Relaxed structures: Pm-3m VRh3(111) on Pmmn Cu3Sn(100)

2 cells of VRh3(111) on 2 of Cu3Sn(100), with [10-1] along [010]; the film is strained by +3.0% and +2.4% in the plane and −1.3% along its normal. The learned potential PET-MAD placed the film on the substrate, for up to three pairs of terminations. DFT then relaxed up to 6 Å on each side of the interface, with the rest of the substrate held and the rest of the film rigid, and the same atoms of each slab alone.

The interface (36 Cu, 36 Rh, 12 Sn and 12 V atoms), relaxed in r2SCAN+rVV10:
96
Lattice="0 5.4595 0 -9.5132 0 0 0 0 38.4" pbc="T T F"
Sn -5.522 2.734 7.358
Sn -0.765 2.734 7.358
Cu -5.692 0.003 7.696
Cu -0.935 0.003 7.696
Cu -7.885 1.413 7.694
Cu -3.128 1.413 7.694
Cu -7.886 4.05 7.695
Cu -3.13 4.05 7.695
Cu -6.36 1.422 9.749
Cu -1.603 1.422 9.749
Cu -6.358 4.039 9.748
Cu -1.602 4.039 9.748
Sn -8.734 0.002 9.758
Sn -3.977 0.002 9.758
Cu -8.645 2.732 9.764
Cu -3.889 2.732 9.764
Cu -5.715 0 11.864
Cu -0.958 0 11.864
Cu -7.873 1.387 11.88
Cu -3.116 1.387 11.88
Sn -5.506 2.73 11.92
Sn -0.75 2.73 11.92
Cu -7.874 4.073 11.88
Cu -3.118 4.073 11.88
Sn -8.774 0.001 14.005
Sn -4.02 0 14.009
Cu -6.402 1.331 14.028
Cu -1.642 1.331 14.03
Cu -8.55 2.731 14.037
Cu -3.793 2.73 14.024
Cu -6.402 4.13 14.028
Cu -1.642 4.129 14.03
Cu -5.698 0.001 16.182
Cu -0.939 0.001 16.175
Cu -7.874 1.374 16.161
Cu -3.12 1.372 16.154
Sn -5.515 2.731 16.153
Sn -0.765 2.731 16.159
Cu -7.874 4.088 16.161
Cu -3.12 4.089 16.154
Sn -8.743 0.001 18.291
Sn -3.997 0.001 18.284
Cu -6.356 1.395 18.321
Cu -1.614 1.438 18.323
Cu -8.683 2.731 18.317
Cu -3.893 2.731 18.302
Cu -1.614 4.024 18.324
Cu -6.356 4.067 18.32
Rh -0.833 0.002 20.431
Rh -5.555 2.731 20.439
Rh -7.946 1.375 20.451
Rh -3.194 1.386 20.459
Rh -7.946 4.088 20.45
Rh -3.195 4.077 20.459
V -5.641 0 20.62
V -0.838 2.729 20.594
V -8.768 0.001 22.444
V -4.015 2.731 22.45
Rh -4.004 0.002 22.572
Rh -6.365 1.369 22.58
Rh -1.607 1.367 22.577
Rh -8.768 2.732 22.577
Rh -6.366 4.094 22.58
Rh -1.606 4.096 22.576
Rh -7.168 0.003 24.731
Rh -4.793 1.363 24.734
Rh -0.037 1.372 24.736
Rh -2.412 2.732 24.731
Rh -4.793 4.1 24.735
Rh -0.037 4.09 24.735
V -7.183 2.726 24.817
V -2.423 5.457 24.81
V -5.599 0.004 26.806
V -0.843 2.733 26.806
Rh -0.84 0 26.867
Rh -7.962 1.372 26.863
Rh -3.206 1.361 26.865
Rh -5.596 2.73 26.867
Rh -7.963 4.09 26.865
Rh -3.206 4.102 26.863
Rh -6.385 1.355 29.007
Rh -1.625 1.369 29.011
Rh -8.773 2.729 29.004
Rh -6.382 4.099 29.011
Rh -1.628 4.084 29.007
Rh -4.016 5.459 29.004
V -8.752 0.001 29.132
V -3.995 2.731 29.132
V -7.195 2.723 30.955
V -2.438 5.452 30.955
Rh -0.02 1.335 31.119
Rh -4.782 1.402 31.115
Rh -2.462 2.727 31.121
Rh -4.777 4.064 31.119
Rh -0.026 4.131 31.115
Rh -7.219 5.457 31.121

The strained slab of Pm-3m VRh3(111) alone (36 Rh and 12 V atoms), relaxed in r2SCAN+rVV10:
48
Lattice="0 5.4595 0 -9.5132 0 0 0 0 24" pbc="T T F"
Rh -0.789 0.016 6.683
Rh -7.969 1.329 6.693
Rh -3.237 1.389 6.692
Rh -5.545 2.744 6.683
Rh -7.996 4.118 6.692
Rh -3.213 4.059 6.692
V -5.549 0.017 6.843
V -0.794 2.744 6.843
V -8.762 0.008 8.645
V -4.005 2.738 8.645
Rh -6.366 1.364 8.785
Rh -1.618 1.379 8.785
Rh -8.761 2.723 8.79
Rh -6.375 4.109 8.784
Rh -1.609 4.093 8.785
Rh -4.005 5.453 8.79
Rh -7.173 0.005 10.932
Rh -4.793 1.366 10.937
Rh -0.044 1.366 10.937
Rh -2.417 2.735 10.932
Rh -4.8 4.095 10.937
Rh -0.037 4.096 10.937
V -2.393 0.005 11.007
V -7.15 2.735 11.006
V -5.597 0.006 13.01
V -0.84 2.736 13.01
Rh -0.838 0.002 13.071
Rh -7.96 1.374 13.067
Rh -3.204 1.363 13.069
Rh -5.594 2.732 13.071
Rh -7.96 4.093 13.069
Rh -3.204 4.104 13.067
Rh -4.014 0.001 15.208
Rh -6.383 1.357 15.211
Rh -1.623 1.371 15.215
Rh -8.77 2.731 15.208
Rh -6.38 4.101 15.215
Rh -1.626 4.087 15.211
V -8.75 0.004 15.336
V -3.993 2.733 15.336
V -7.193 2.725 17.16
V -2.436 5.455 17.16
Rh -7.217 0 17.326
Rh -0.018 1.337 17.323
Rh -4.78 1.404 17.319
Rh -2.46 2.729 17.326
Rh -4.775 4.066 17.323
Rh -0.024 4.133 17.319
